Relaxed surfaces of Ti5Nb3 (P4/mmm)

Miller indices refer to the conventional cell with roughly a = 3.3 Å, c = 13.1 Å. A slab's termination, or an adsorbate's site, needn't be the most stable one. Unless it was free, the lattice is the bulk crystal's, which may come from another functional.

A (001) slab (6 Nb and 10 Ti atoms), relaxed in r2SCAN with the first 8 atoms held:
16
Lattice="4.7376 0 0 0 4.7376 0 0 0 25.7449" pbc="T T F"
Ti 2.369 0 10.422
Ti 0 2.369 10.422
Ti 0 0 12.116
Ti 2.369 2.369 12.116
Nb 2.369 0 13.65
Nb 0 2.369 13.65
Ti 0 0 15.235
Ti 2.369 2.369 15.235
Ti 2.369 0 7.424
Ti 0 2.369 7.424
Nb 0 0 8.866
Nb 2.369 2.369 8.866
Nb 2.369 0 16.839
Nb 0 2.369 16.839
Ti 0 0 18.278
Ti 2.369 2.369 18.278

A (104) slab (30 Nb and 50 Ti atoms), relaxed in r2SCAN:
80
Lattice="6.6999 0 0 0 18.4335 0 0 0 24.078" pbc="T T F"
Ti 1.653 8.853 7.447
Ti 5.003 8.853 7.447
Ti 0.037 1.884 7.525
Ti 3.387 1.884 7.525
Ti 1.735 4.466 7.529
Ti 5.085 4.466 7.529
Nb 0.001 6.702 7.509
Nb 3.351 6.702 7.509
Ti 3.304 11.417 7.612
Ti 6.654 11.417 7.612
Nb 1.645 13.655 7.65
Nb 4.995 13.655 7.65
Ti 3.324 15.924 7.632
Ti 6.674 15.924 7.632
Nb 1.683 18.169 7.639
Nb 5.033 18.169 7.639
Nb 0.017 4.311 9.633
Nb 3.367 4.311 9.633
Ti 1.679 2.005 9.738
Ti 5.029 2.005 9.738
Ti 1.691 6.625 9.664
Ti 5.041 6.625 9.664
Ti 0.02 8.949 9.672
Ti 3.37 8.949 9.672
Nb 1.668 11.257 9.72
Nb 5.018 11.257 9.72
Ti 3.332 13.534 9.809
Ti 6.682 13.534 9.809
Nb 1.661 15.83 9.773
Nb 5.011 15.83 9.773
Ti 0.006 18.146 9.8
Ti 3.356 18.146 9.8
Ti 1.684 4.157 11.875
Ti 5.034 4.157 11.875
Nb 0.012 1.911 12.039
Nb 3.362 1.911 12.039
Nb 1.663 8.799 11.954
Nb 5.013 8.799 11.954
Ti 3.339 11.128 12.039
Ti 6.689 11.128 12.039
Ti 3.345 15.726 12.023
Ti 6.695 15.726 12.023
Ti 3.345 6.529 12.055
Ti 6.695 6.529 12.055
Nb 1.663 13.456 12.124
Nb 5.013 13.456 12.124
Ti 1.684 18.098 12.203
Ti 5.034 18.098 12.203
Ti 1.679 1.817 14.34
Ti 5.029 1.817 14.34
Ti 0.006 4.109 14.278
Ti 3.356 4.109 14.278
Nb 1.661 6.426 14.305
Nb 5.011 6.426 14.305
Ti 3.332 8.722 14.269
Ti 6.682 8.722 14.269
Nb 1.668 10.999 14.358
Nb 5.018 10.999 14.358
Ti 0.02 13.307 14.406
Ti 3.37 13.307 14.406
Ti 1.691 15.631 14.414
Ti 5.041 15.631 14.414
Nb 0.017 17.945 14.445
Nb 3.367 17.945 14.445
Nb 1.683 4.087 16.439
Nb 5.033 4.087 16.439
Ti 3.324 6.332 16.446
Ti 6.674 6.332 16.446
Nb 1.645 8.6 16.428
Nb 4.995 8.6 16.428
Ti 3.304 10.839 16.466
Ti 6.654 10.839 16.466
Ti 1.735 17.79 16.549
Ti 5.085 17.79 16.549
Ti 0.037 1.938 16.553
Ti 3.387 1.938 16.553
Ti 1.653 13.403 16.631
Ti 5.003 13.403 16.631
Nb 0.001 15.554 16.569
Nb 3.351 15.554 16.569

A (103) slab (30 Nb and 50 Ti atoms), relaxed in r2SCAN with the first 28 atoms held:
80
Lattice="6.6999 0 0 3.35 16.1628 0 0 0 27.5401" pbc="T T F"
Nb 3.35 2.874 11.651
Nb 6.7 2.874 11.651
Ti 1.675 0.645 12.02
Ti 5.025 0.645 12.02
Ti 3.35 14.44 12.279
Ti 6.7 14.44 12.279
Nb 5.025 12.197 12.637
Nb 8.375 12.197 12.637
Ti 3.35 9.914 12.963
Ti 6.7 9.914 12.963
Nb 1.675 7.631 13.289
Nb 5.025 7.631 13.289
Ti 3.35 5.388 13.647
Ti 6.7 5.388 13.647
Ti 1.675 3.02 13.906
Ti 5.025 3.02 13.906
Nb 3.35 0.791 14.275
Nb 6.7 0.791 14.275
Ti 5.025 14.725 14.644
Ti 8.375 14.725 14.644
Ti 3.35 12.357 14.903
Ti 6.7 12.357 14.903
Nb 5.025 10.114 15.261
Nb 8.375 10.114 15.261
Ti 3.35 7.831 15.587
Ti 6.7 7.831 15.587
Nb 1.675 5.548 15.913
Nb 5.025 5.548 15.913
Nb 1.662 0.27 7.69
Nb 5.012 0.27 7.69
Ti 3.322 14.282 7.814
Ti 6.672 14.282 7.814
Nb 4.995 11.856 8.316
Nb 8.345 11.856 8.316
Ti 3.315 9.58 8.482
Ti 6.665 9.58 8.482
Ti 1.649 6.986 8.805
Ti 4.999 6.986 8.805
Nb 3.332 4.866 9.073
Nb 6.682 4.866 9.073
Ti 1.665 2.646 9.423
Ti 5.015 2.646 9.423
Ti 3.348 0.284 9.766
Ti 6.698 0.284 9.766
Nb 5.014 14.151 9.907
Nb 8.364 14.151 9.907
Ti 3.343 11.845 10.406
Ti 6.693 11.845 10.406
Nb 5.022 9.606 10.603
Nb 8.372 9.606 10.603
Ti 3.355 7.368 10.995
Ti 6.705 7.368 10.995
Ti 1.676 5.102 11.244
Ti 5.026 5.102 11.244
Ti 3.345 3.308 16.284
Ti 6.695 3.308 16.284
Ti 1.665 1.032 16.56
Ti 5.015 1.032 16.56
Nb 3.354 14.945 16.932
Nb 6.704 14.945 16.932
Ti 5.035 12.699 17.26
Ti 8.385 12.699 17.26
Ti 3.36 10.406 17.566
Ti 6.71 10.406 17.566
Nb 5.013 8.146 17.878
Nb 8.363 8.146 17.878
Ti 3.343 5.804 18.123
Ti 6.693 5.804 18.123
Nb 1.681 3.591 18.437
Nb 5.031 3.591 18.437
Ti 3.373 1.469 18.735
Ti 6.723 1.469 18.735
Ti 5.066 15.098 19.047
Ti 8.416 15.098 19.047
Nb 3.343 12.901 19.386
Nb 6.693 12.901 19.386
Ti 5.014 10.764 19.746
Ti 8.364 10.764 19.746
Ti 3.269 8.42 19.894
Ti 6.619 8.42 19.894
